Relaxed structures from a DFT study of the reaction O-WCl4* + H2O → O-WCl3(OH)* + HCl (co-reactant's ligand exchange; following O-H* + WCl5 → O-WCl4* + HCl; the grafted W is bonded to one O and one OH of the surface) on α-cristobalite SiO2(101) with 4.9 single silanols per nm²

They can include metastable forms and reference structures, such as a clean host or a free molecule. Learned potentials proposed many of the starting structures, and made any amorphous part.

A slab (Cl4H17O65Si32W, net moment 1 μB), relaxed in r2SCAN+rVV10 with the first 40 atoms held:
119
Lattice="12.8567 0 0 -2.0524 12.6918 0 0 0 25" pbc="T T F"
H 7.08 2.814 6
H 3.353 5.987 6
H -0.375 9.16 6
H 8.755 12.333 6
H 1.73 0.184 6.474
H 10.859 3.357 6.474
H 7.132 6.53 6.474
H 3.405 9.703 6.474
O 5.86 1.102 7.332
O 2.133 4.275 7.332
O 11.262 7.448 7.332
O 7.535 10.621 7.332
Si 6.589 2.542 7.355
Si 2.862 5.715 7.355
Si -0.866 8.888 7.355
Si 8.264 12.061 7.355
Si 2.254 0.295 7.843
O 9.267 0.518 7.774
Si 11.383 3.467 7.843
O 5.539 3.691 7.774
Si 7.656 6.64 7.843
O 1.812 6.864 7.774
Si 3.929 9.813 7.843
O 10.941 10.037 7.774
O 0 2.816 7.898
O 9.129 5.989 7.898
O 5.402 9.162 7.898
O 1.675 12.335 7.898
Si 5.232 0.017 8.345
O 2.383 1.84 8.29
Si 1.505 3.19 8.345
O 11.512 5.013 8.29
Si 10.634 6.363 8.345
O 7.785 8.186 8.29
Si 6.907 9.536 8.345
O 4.058 11.358 8.29
O 7.806 2.577 8.414
O 4.078 5.75 8.414
O 0.351 8.923 8.414
O 9.481 12.096 8.414
Si 9.109 1.721 8.847
Si 1.648 8.064 8.846
O 10.408 2.678 8.863
Si 5.379 4.891 8.856
O 6.678 5.85 8.863
O 2.952 9.02 8.868
Si 10.777 11.237 8.851
O -0.771 12.187 8.866
O 5.24 0.639 9.838
O 1.534 3.845 9.814
O 10.674 7.014 9.818
O 6.904 10.162 9.836
O 8.948 1.137 10.343
O 1.43 7.476 10.332
O 10.555 10.664 10.343
O 5.208 4.313 10.356
O 0.206 2.091 11.232
O 9.242 5.329 11.214
Si 4.644 0.398 11.317
Si 0.909 3.549 11.266
Si 10.027 6.743 11.265
O 5.539 8.491 11.33
Si 6.316 9.911 11.315
O 1.851 11.645 11.33
O -0.17 4.695 11.627
O 9.009 7.937 11.63
O 3.607 1.57 11.702
O 5.294 11.099 11.716
Si 9.493 1.362 11.853
Si 5.721 4.492 11.885
Si 1.953 7.611 11.853
Si 11.102 10.819 11.859
O 3.436 6.999 12.004
O -0.278 10.167 11.96
O 10.958 0.731 12.07
O 7.2 3.884 12.093
O 9.61 2.926 12.222
Si 8.741 4.281 12.35
O 5.832 6.056 12.285
O 2.088 9.17 12.286
Si 1.239 10.538 12.329
O -1.59 12.368 12.28
O 5.85 0.443 12.394
Si 12.507 1.07 12.37
O 2.095 3.627 12.355
O 11.199 6.742 12.379
Si 4.95 7.4 12.374
O 7.512 9.951 12.395
O 8.45 0.601 12.824
Si 3.381 2.752 12.799
O 4.693 3.7 12.848
Si -0.366 5.845 12.754
O 0.944 6.793 12.808
Si 8.806 9.062 12.78
O 10.101 10.029 12.847
Si 5.129 12.304 12.776
O -0.159 1.76 13.829
O 8.947 4.953 13.818
O 1.354 11.148 13.844
O 4.954 8.017 13.887
H 0.711 1.661 14.242
O 2.955 2.164 14.241
H 9.844 4.905 14.178
O -0.736 5.168 14.185
O 8.444 8.37 14.201
H 5.815 8.149 14.304
O 4.942 11.637 14.261
H -0.318 4.329 14.406
H 8.839 7.516 14.404
H 3.547 1.595 14.759
H 3.935 10.426 14.796
H 3.326 8.976 14.903
H 4.627 12.254 14.942
O 3.251 9.875 15.259
Cl 0.329 8.799 15.357
W 1.358 10.846 15.681
Cl 4.701 0.172 15.967
Cl -0.592 11.952 16.065
Cl 1.814 10.321 17.849

A slab (Cl4H17O65Si32W, net moment 1 μB), relaxed in r2SCAN+rVV10 with the first 40 atoms held:
119
Lattice="12.8567 0 0 -2.0524 12.6918 0 0 0 25" pbc="T T F"
H 7.08 2.814 6
H 3.353 5.987 6
H -0.375 9.16 6
H 8.755 12.333 6
H 1.73 0.184 6.474
H 10.859 3.357 6.474
H 7.132 6.53 6.474
H 3.405 9.703 6.474
O 5.86 1.102 7.332
O 2.133 4.275 7.332
O 11.262 7.448 7.332
O 7.535 10.621 7.332
Si 6.589 2.542 7.355
Si 2.862 5.715 7.355
Si -0.866 8.888 7.355
Si 8.264 12.061 7.355
Si 2.254 0.295 7.843
O 9.267 0.518 7.774
Si 11.383 3.467 7.843
O 5.539 3.691 7.774
Si 7.656 6.64 7.843
O 1.812 6.864 7.774
Si 3.929 9.813 7.843
O 10.941 10.037 7.774
O 0 2.816 7.898
O 9.129 5.989 7.898
O 5.402 9.162 7.898
O 1.675 12.335 7.898
Si 5.232 0.017 8.345
O 2.383 1.84 8.29
Si 1.505 3.19 8.345
O 11.512 5.013 8.29
Si 10.634 6.363 8.345
O 7.785 8.186 8.29
Si 6.907 9.536 8.345
O 4.058 11.358 8.29
O 7.806 2.577 8.414
O 4.078 5.75 8.414
O 0.351 8.923 8.414
O 9.481 12.096 8.414
Si 9.104 1.721 8.845
Si 5.38 4.893 8.847
Si 10.775 11.238 8.848
O 10.411 2.671 8.865
O 6.682 5.847 8.863
Si 1.651 8.065 8.852
O 2.951 9.022 8.864
O -0.775 12.19 8.867
O 5.263 0.627 9.846
O 1.519 3.796 9.844
O 10.681 7.003 9.824
O 6.935 10.174 9.822
O 8.883 1.155 10.335
O 5.196 4.302 10.338
O 10.537 10.665 10.336
O 1.466 7.489 10.351
O 9.308 5.255 11.203
O 5.513 8.489 11.239
Si 4.649 0.369 11.316
O 0.15 2.1 11.328
Si 0.916 3.527 11.313
Si 10.039 6.698 11.268
Si 6.29 9.908 11.275
O 1.765 11.668 11.268
O 8.978 7.852 11.637
O 5.278 11.11 11.626
O 3.65 1.583 11.692
O -0.126 4.705 11.69
Si 9.428 1.306 11.847
Si 5.743 4.515 11.847
Si 1.99 7.674 11.875
Si 11.061 10.781 11.86
O 10.895 0.641 11.964
O 7.211 3.872 12.034
O -0.313 10.148 11.952
O 3.456 7.042 12.07
O 5.865 6.076 12.219
O 9.603 2.86 12.28
Si 8.75 4.233 12.334
O 2.089 9.239 12.274
Si 1.195 10.576 12.307
O -1.656 12.326 12.333
Si 12.409 1.01 12.366
O 2.098 3.555 12.414
O 11.207 6.711 12.39
Si 4.997 7.434 12.362
O 7.47 9.896 12.375
O 5.794 0.322 12.454
O 8.4 0.556 12.823
Si 3.449 2.757 12.789
O 4.719 3.746 12.832
Si -0.312 5.89 12.776
O 0.953 6.885 12.836
Si 8.756 9.002 12.761
O 10.047 9.972 12.813
Si 5.109 12.209 12.814
O 8.906 4.942 13.796
O 5.124 8.063 13.845
O 1.286 11.245 13.796
O 12.572 1.535 13.902
H 12.361 2.446 14.127
H 9.753 4.825 14.238
O -0.547 5.161 14.22
H 6.004 8.246 14.195
O 8.408 8.315 14.19
O 3.202 2.147 14.283
H 8.704 7.41 14.332
O 5.109 11.539 14.271
H 4.407 10.954 14.574
H 3.974 1.796 14.764
H 2.174 0.963 14.9
H 0.885 0.055 14.997
H -0.198 5.603 14.999
O 1.784 0.161 15.339
Cl -0.763 9.762 15.329
W 1.06 11.192 15.65
Cl 2.581 9.495 15.86
Cl 4.771 0.144 15.985
Cl 0.51 11.321 17.861

A slab (Cl4H17O65Si32W, net moment 1 μB), relaxed in r2SCAN+rVV10 with the first 40 atoms held:
119
Lattice="12.8567 0 0 -2.0524 12.6918 0 0 0 25" pbc="T T F"
H 7.08 2.814 6
H 3.353 5.987 6
H -0.375 9.16 6
H 8.755 12.333 6
H 1.73 0.184 6.474
H 10.859 3.357 6.474
H 7.132 6.53 6.474
H 3.405 9.703 6.474
O 5.86 1.102 7.332
O 2.133 4.275 7.332
O 11.262 7.448 7.332
O 7.535 10.621 7.332
Si 6.589 2.542 7.355
Si 2.862 5.715 7.355
Si -0.866 8.888 7.355
Si 8.264 12.061 7.355
Si 2.254 0.295 7.843
O 9.267 0.518 7.774
Si 11.383 3.467 7.843
O 5.539 3.691 7.774
Si 7.656 6.64 7.843
O 1.812 6.864 7.774
Si 3.929 9.813 7.843
O 10.941 10.037 7.774
O 0 2.816 7.898
O 9.129 5.989 7.898
O 5.402 9.162 7.898
O 1.675 12.335 7.898
Si 5.232 0.017 8.345
O 2.383 1.84 8.29
Si 1.505 3.19 8.345
O 11.512 5.013 8.29
Si 10.634 6.363 8.345
O 7.785 8.186 8.29
Si 6.907 9.536 8.345
O 4.058 11.358 8.29
O 7.806 2.577 8.414
O 4.078 5.75 8.414
O 0.351 8.923 8.414
O 9.481 12.096 8.414
Si 9.105 1.719 8.849
Si 10.774 11.238 8.848
O 10.408 2.672 8.865
Si 5.38 4.893 8.851
O 6.68 5.851 8.862
Si 1.652 8.062 8.854
O 2.948 9.027 8.864
O -0.771 12.184 8.867
O 5.245 0.636 9.838
O 1.535 3.81 9.834
O 10.673 7.01 9.82
O 6.922 10.199 9.817
O 8.896 1.14 10.342
O 5.216 4.309 10.346
O 1.489 7.471 10.349
O 10.519 10.666 10.335
O 9.279 5.301 11.228
O 5.497 8.505 11.202
Si 4.617 0.439 11.306
O 0.14 2.138 11.293
Si 0.908 3.564 11.301
Si 10.029 6.735 11.269
Si 6.283 9.916 11.266
O 1.756 11.724 11.341
O -0.121 4.765 11.636
O 8.985 7.915 11.619
O 3.628 1.653 11.663
O 5.252 11.098 11.667
Si 9.445 1.327 11.854
Si 5.731 4.534 11.867
Si 1.979 7.673 11.883
O -0.334 10.163 11.943
Si 11.049 10.825 11.852
O 10.911 0.683 12.009
O 7.199 3.906 12.099
O 3.458 7.088 12.133
O 5.86 6.103 12.218
O 2.073 9.255 12.224
O 9.576 2.884 12.254
Si 1.172 10.577 12.303
O -1.636 12.373 12.281
O 5.808 0.442 12.404
Si 12.439 1.066 12.377
O 2.08 3.621 12.413
Si 8.748 4.266 12.363
O 11.196 6.772 12.388
Si 5.009 7.465 12.356
O 7.457 9.926 12.374
O 8.41 0.55 12.831
Si 3.412 2.791 12.808
O 4.687 3.787 12.84
Si -0.346 5.907 12.765
O 0.934 6.895 12.837
Si 8.76 9.049 12.754
O 10.043 10.03 12.835
Si 5.076 12.271 12.76
O 12.573 1.73 13.849
O 8.961 4.944 13.828
O 5.26 8.157 13.805
O 1.213 11.144 13.844
H 6.166 8.125 14.145
H 9.862 4.901 14.18
O -0.713 5.223 14.195
O 8.386 8.352 14.176
O 4.782 11.636 14.247
O 3.136 2.152 14.26
H 8.796 7.506 14.385
H 4.804 10.674 14.353
H 0.312 1.294 14.473
H -0.232 4.431 14.454
H 3.692 1.451 14.619
H 3.442 12.19 15.071
Cl 2.83 9.299 15.549
O 2.619 12.504 15.547
Cl -0.449 9.178 15.666
W 1.079 10.837 15.658
Cl -0.607 12.46 15.875
H 4.945 0.049 16.443
Cl 1.506 11.093 17.91

A slab (Cl4H17O65Si32W, net moment 1 μB), relaxed in r2SCAN+rVV10 with the first 40 atoms held:
119
Lattice="12.8567 0 0 -2.0524 12.6918 0 0 0 25" pbc="T T F"
H 7.08 2.814 6
H 3.353 5.987 6
H -0.375 9.16 6
H 8.755 12.333 6
H 1.73 0.184 6.474
H 10.859 3.357 6.474
H 7.132 6.53 6.474
H 3.405 9.703 6.474
O 5.86 1.102 7.332
O 2.133 4.275 7.332
O 11.262 7.448 7.332
O 7.535 10.621 7.332
Si 6.589 2.542 7.355
Si 2.862 5.715 7.355
Si -0.866 8.888 7.355
Si 8.264 12.061 7.355
Si 2.254 0.294 7.843
O 9.266 0.518 7.774
Si 11.383 3.467 7.843
O 5.539 3.691 7.774
Si 7.656 6.64 7.843
O 1.812 6.864 7.774
Si 3.929 9.813 7.843
O 10.942 10.037 7.774
O 0 2.816 7.898
O 9.129 5.989 7.898
O 5.402 9.162 7.898
O 1.675 12.335 7.898
Si 5.232 0.017 8.345
O 2.383 1.84 8.29
Si 1.505 3.19 8.345
O 11.512 5.013 8.29
Si 10.634 6.363 8.345
O 7.785 8.186 8.29
Si 6.907 9.536 8.345
O 4.058 11.358 8.29
O 7.806 2.577 8.414
O 4.078 5.75 8.414
O 0.351 8.923 8.414
O 9.48 12.096 8.414
Si 9.109 1.72 8.847
Si 1.648 8.064 8.846
Si 10.778 11.238 8.849
O 10.407 2.678 8.863
Si 5.378 4.891 8.856
O 6.678 5.85 8.863
O 2.952 9.02 8.868
O -0.771 12.187 8.866
O 5.243 0.642 9.836
O 1.536 3.85 9.812
O 10.663 7.01 9.822
O 6.905 10.163 9.836
O 8.951 1.121 10.338
O 1.429 7.477 10.333
O 10.559 10.663 10.341
O 5.208 4.311 10.356
O 0.202 2.101 11.226
O 9.241 5.34 11.245
Si 4.654 0.4 11.317
Si 0.912 3.554 11.265
Si 10.03 6.751 11.28
O 5.551 8.486 11.333
Si 6.319 9.909 11.316
O 1.869 11.643 11.331
O -0.163 4.702 11.631
O 3.611 1.565 11.706
O 9.024 7.953 11.655
O 5.294 11.094 11.72
Si 9.503 1.351 11.844
Si -1.736 10.829 11.849
Si 5.727 4.485 11.885
Si 1.963 7.609 11.85
O -0.263 10.168 11.948
O 3.445 6.995 11.99
O 10.969 0.719 12.062
O 7.204 3.87 12.086
O 9.62 2.917 12.194
O 5.84 6.048 12.285
O 2.102 9.167 12.285
Si 1.253 10.535 12.325
O -1.565 12.379 12.26
O 5.862 0.45 12.391
Si 12.515 1.071 12.361
O 2.1 3.625 12.353
Si 8.745 4.265 12.358
O 11.213 6.752 12.384
Si 4.958 7.392 12.371
O 7.516 9.956 12.395
O 8.463 0.593 12.822
Si 3.385 2.751 12.799
O 4.698 3.695 12.848
Si -0.356 5.852 12.758
O 0.959 6.794 12.811
Si 8.821 9.092 12.791
O 10.12 10.054 12.847
Si 5.137 12.303 12.776
O -0.153 1.752 13.824
O 8.939 4.884 13.845
O 1.359 11.142 13.843
O 4.952 8.005 13.886
H 0.719 1.656 14.234
O 2.956 2.164 14.241
H 9.84 4.875 14.193
O -0.724 5.18 14.192
O 8.457 8.45 14.233
H 5.808 8.112 14.319
O 4.942 11.642 14.262
H -0.297 4.349 14.423
H 9.043 7.791 14.615
H 3.548 1.598 14.762
H 3.941 10.427 14.796
H 3.334 8.976 14.897
H 4.618 12.261 14.939
O 3.257 9.873 15.257
Cl 0.331 8.794 15.354
W 1.362 10.842 15.678
Cl 4.7 0.169 15.971
Cl -0.591 11.945 16.062
Cl 1.818 10.313 17.846

A slab (Cl4H15O64Si32W, net moment 1 μB), relaxed in r2SCAN+rVV10 with the first 40 atoms held:
116
Lattice="12.8567 0 0 -2.0524 12.6918 0 0 0 25" pbc="T T F"
H 7.08 2.814 6
H 3.353 5.987 6
H -0.375 9.16 6
H 8.755 12.333 6
H 1.73 0.184 6.474
H 10.859 3.357 6.474
H 7.132 6.53 6.474
H 3.405 9.703 6.474
O 5.86 1.102 7.332
O 2.133 4.275 7.332
O 11.262 7.448 7.332
O 7.535 10.621 7.332
Si 6.589 2.542 7.355
Si 2.862 5.715 7.355
Si -0.866 8.888 7.355
Si 8.264 12.061 7.355
Si 2.254 0.294 7.843
O 9.266 0.518 7.774
Si 11.383 3.467 7.843
O 5.539 3.691 7.774
Si 7.656 6.64 7.843
O 1.812 6.864 7.774
Si 3.929 9.813 7.843
O 10.942 10.037 7.774
O 0 2.816 7.898
O 9.129 5.989 7.898
O 5.402 9.162 7.898
O 1.675 12.335 7.898
Si 5.232 0.017 8.345
O 2.383 1.84 8.29
Si 1.505 3.19 8.345
O 11.512 5.013 8.29
Si 10.634 6.363 8.345
O 7.785 8.186 8.29
Si 6.907 9.536 8.345
O 4.058 11.358 8.29
O 7.806 2.577 8.414
O 4.078 5.75 8.414
O 0.351 8.923 8.414
O 9.48 12.096 8.414
Si 9.103 1.719 8.85
Si 10.773 11.238 8.847
O 10.409 2.67 8.864
Si 5.381 4.893 8.85
O 6.68 5.851 8.861
Si 1.651 8.063 8.851
O 2.948 9.026 8.866
O -0.772 12.185 8.869
O 5.234 0.632 9.841
O 1.541 3.799 9.84
O 10.681 7.012 9.819
O 6.938 10.192 9.816
O 8.879 1.145 10.34
O 5.216 4.316 10.346
O 1.476 7.477 10.349
O 10.524 10.664 10.336
O 9.301 5.281 11.213
O 5.495 8.509 11.199
Si 4.637 0.434 11.326
O 0.133 2.133 11.302
Si 0.921 3.549 11.308
Si 10.037 6.721 11.264
Si 6.284 9.922 11.262
O 1.746 11.726 11.341
O -0.102 4.756 11.644
O 8.985 7.892 11.616
O 5.266 11.111 11.637
O 3.639 1.641 11.697
Si 9.421 1.314 11.855
Si 5.738 4.545 11.864
Si 1.978 7.664 11.877
Si 11.033 10.816 11.858
O 10.891 0.656 11.977
O -0.343 10.165 11.971
O 7.206 3.914 12.084
O 3.457 7.078 12.108
O 5.871 6.116 12.216
O 2.07 9.247 12.237
O 9.578 2.871 12.262
Si 5.005 7.468 12.346
Si 1.173 10.569 12.281
O -1.663 12.361 12.305
O 5.819 0.399 12.415
Si 12.407 1.056 12.359
O 2.08 3.579 12.431
Si 8.755 4.257 12.353
O 11.204 6.761 12.383
O 7.459 9.907 12.373
O 8.403 0.547 12.84
Si 3.443 2.791 12.836
O 4.689 3.815 12.837
Si -0.339 5.899 12.766
O 0.937 6.894 12.841
Si 8.752 9.021 12.754
O 10.039 10.005 12.838
Si 5.086 12.231 12.801
O 12.551 1.751 13.822
O 8.965 4.961 13.809
O 5.206 8.159 13.804
O 1.236 11.147 13.844
H 9.857 4.898 14.179
O -0.701 5.224 14.2
H 6.103 8.156 14.165
O 8.397 8.311 14.173
O 3.379 2.2 14.329
H 8.725 7.416 14.316
H 4.789 10.597 14.318
O 4.896 11.552 14.251
H -0.21 4.439 14.463
H -0.184 1.162 14.575
H 2.667 1.622 14.628
Cl 2.641 9.194 15.613
W 1.116 10.914 15.629
Cl -0.51 12.642 15.8
Cl -0.424 9.517 16.476
Cl 2.401 12.072 17.05

A slab (Cl3H16O65Si32W, net moment 1 μB), relaxed in r2SCAN+rVV10 with the first 40 atoms held:
117
Lattice="12.8567 0 0 -2.0524 12.6918 0 0 0 25" pbc="T T F"
H 7.08 2.814 6
H 3.353 5.987 6
H -0.375 9.16 6
H 8.755 12.333 6
H 1.73 0.184 6.474
H 10.859 3.357 6.474
H 7.132 6.53 6.474
H 3.405 9.703 6.474
O 5.86 1.102 7.332
O 2.133 4.275 7.332
O 11.262 7.448 7.332
O 7.535 10.621 7.332
Si 6.589 2.542 7.355
Si 2.862 5.715 7.355
Si -0.866 8.888 7.355
Si 8.264 12.061 7.355
Si 2.254 0.295 7.843
O 9.267 0.518 7.774
Si 11.383 3.467 7.843
O 5.539 3.691 7.774
Si 7.656 6.64 7.843
O 1.812 6.864 7.774
Si 3.929 9.813 7.843
O 10.941 10.037 7.774
O 0 2.816 7.898
O 9.129 5.989 7.898
O 5.402 9.162 7.898
O 1.675 12.335 7.898
Si 5.232 0.017 8.345
O 2.383 1.84 8.29
Si 1.505 3.19 8.345
O 11.512 5.013 8.29
Si 10.634 6.363 8.345
O 7.785 8.186 8.29
Si 6.907 9.536 8.345
O 4.058 11.358 8.29
O 7.806 2.577 8.414
O 4.078 5.75 8.414
O 0.351 8.923 8.414
O 9.481 12.096 8.414
Si 5.377 4.889 8.85
Si 9.107 1.721 8.851
O 10.406 2.678 8.864
O 6.676 5.85 8.864
Si 1.652 8.063 8.851
O 2.952 9.022 8.863
Si 10.783 11.237 8.858
O -0.776 12.197 8.861
O 5.22 0.667 9.824
O 1.507 3.866 9.804
O 10.645 7.016 9.82
O 6.906 10.193 9.82
O 5.195 4.282 10.336
O 1.49 7.454 10.339
O 8.933 1.148 10.355
O 10.621 10.664 10.362
Si 0.827 3.661 11.246
Si 4.536 0.483 11.273
O 0.057 2.237 11.252
O 9.147 5.418 11.257
Si 9.96 6.818 11.262
O 5.434 8.592 11.284
Si 6.238 9.998 11.268
O 1.661 11.786 11.289
O 3.568 1.728 11.611
O -0.193 4.873 11.563
O 8.964 8.052 11.574
O 5.226 11.216 11.595
Si 9.418 1.41 11.88
Si 5.666 4.533 11.865
Si 1.927 7.732 11.875
Si 11.08 10.911 11.903
O 5.799 6.12 12.138
O 2.043 9.312 12.142
O 10.876 0.8 12.17
O 9.525 2.982 12.211
O 7.131 3.929 12.152
O 3.399 7.132 12.197
O -0.321 10.302 12.218
O -1.666 12.487 12.222
O 2.003 3.731 12.348
Si 4.959 7.469 12.347
O 5.728 0.485 12.376
Si 12.431 1.177 12.389
Si 8.672 4.342 12.381
O 11.114 6.84 12.396
O 7.403 10.029 12.385
Si 1.239 10.688 12.417
Si -0.413 5.978 12.732
Si 8.727 9.163 12.732
Si 5.018 12.369 12.707
O 8.348 0.645 12.839
Si 3.3 2.855 12.753
O 4.598 3.822 12.847
O 0.858 6.976 12.824
O 9.996 10.153 12.843
O -0.172 1.837 13.852
O 8.902 4.987 13.855
O 5.26 8.027 13.867
O 1.653 11.266 13.855
O -0.762 5.248 14.143
H 6.188 8.134 14.136
O 8.318 8.434 14.132
H 0.744 1.822 14.17
O 2.849 2.199 14.159
H 9.807 4.951 14.195
O 4.768 11.622 14.172
H -0.303 4.432 14.367
H 8.805 7.651 14.408
H 4.159 8.865 14.532
H 3.466 1.631 14.653
O 3.347 9.39 14.821
H 5.43 11.723 14.872
W 2.862 11.023 15.389
Cl 4.985 0.657 15.727
Cl 1.105 10.581 16.721
Cl 4.487 10.899 17.097

A slab (Cl3H16O65Si32W, net moment 1 μB), relaxed in r2SCAN+rVV10 with the first 40 atoms held:
117
Lattice="12.8567 0 0 -2.0524 12.6918 0 0 0 25" pbc="T T F"
H 7.08 2.814 6
H 3.353 5.987 6
H -0.375 9.16 6
H 8.755 12.333 6
H 1.73 0.184 6.474
H 10.859 3.357 6.474
H 7.132 6.53 6.474
H 3.405 9.703 6.474
O 5.86 1.102 7.332
O 2.133 4.275 7.332
O 11.262 7.448 7.332
O 7.535 10.621 7.332
Si 6.589 2.542 7.355
Si 2.862 5.715 7.355
Si -0.866 8.888 7.355
Si 8.264 12.061 7.355
Si 2.254 0.294 7.843
O 9.266 0.518 7.774
Si 11.383 3.467 7.843
O 5.539 3.691 7.774
Si 7.656 6.64 7.843
O 1.812 6.864 7.774
Si 3.929 9.813 7.843
O 10.942 10.037 7.774
O 0 2.816 7.898
O 9.129 5.989 7.898
O 5.402 9.162 7.898
O 1.675 12.335 7.898
Si 5.232 0.017 8.345
O 2.383 1.84 8.29
Si 1.505 3.19 8.345
O 11.512 5.013 8.29
Si 10.634 6.363 8.345
O 7.785 8.186 8.29
Si 6.907 9.536 8.345
O 4.058 11.358 8.29
O 7.806 2.577 8.414
O 4.078 5.75 8.414
O 0.351 8.923 8.414
O 9.48 12.096 8.414
Si 9.106 1.719 8.85
Si 1.649 8.062 8.848
Si 10.774 11.238 8.845
O 10.41 2.673 8.863
Si 5.381 4.893 8.85
O 6.679 5.852 8.862
O 2.948 9.024 8.867
O -0.773 12.187 8.869
O 5.242 0.646 9.834
O 1.535 3.803 9.839
O 10.684 7.028 9.811
O 6.909 10.177 9.828
O 8.926 1.136 10.342
O 5.225 4.301 10.343
O 1.451 7.461 10.334
O 10.526 10.656 10.329
O 9.325 5.295 11.203
Si 4.662 0.43 11.32
O 0.199 2.121 11.348
Si 0.939 3.559 11.315
Si 10.052 6.738 11.262
O 5.533 8.532 11.323
Si 6.317 9.946 11.313
O 1.823 11.696 11.339
O 8.999 7.898 11.634
O 3.63 1.615 11.696
O -0.102 4.739 11.671
O 5.324 11.15 11.714
Si 2.004 7.623 11.846
Si 11.088 10.786 11.835
Si 9.478 1.328 11.852
Si 5.78 4.528 11.851
O -0.284 10.14 11.884
O 10.944 0.66 12.015
O 3.475 7 12.004
O 7.25 3.896 12.053
O 9.647 2.891 12.226
O 5.894 6.093 12.207
O 2.122 9.201 12.217
Si 1.226 10.522 12.25
Si 8.795 4.258 12.336
O -1.603 12.331 12.287
O 5.85 0.464 12.402
Si 12.472 1.024 12.378
O 2.127 3.621 12.413
O 11.23 6.773 12.369
Si 4.992 7.425 12.378
O 7.532 9.952 12.379
O 8.449 0.6 12.849
Si 3.468 2.799 12.797
O 4.756 3.758 12.833
Si -0.325 5.909 12.772
O 0.977 6.866 12.836
Si 8.8 9.036 12.773
O 10.115 9.985 12.836
Si 5.113 12.303 12.838
O 8.988 4.94 13.802
O 1.248 11.085 13.808
O -0.176 1.675 13.862
O 5.01 7.979 13.892
H 9.88 4.9 14.172
O -0.711 5.271 14.218
O 8.449 8.362 14.203
O 3.321 2.195 14.302
H 5.831 8.303 14.275
O 4.889 11.644 14.284
H 8.769 7.472 14.379
H 12.521 1.104 14.619
H 2.437 1.944 14.593
H -0.139 4.593 14.586
H 4.244 12.054 14.885
H 4.367 0.918 15.384
O 4.669 0.023 15.627
W 1.263 11.346 15.581
Cl -0.381 9.785 16.11
Cl 1.853 0.261 16.35
Cl 2.765 10.106 16.712
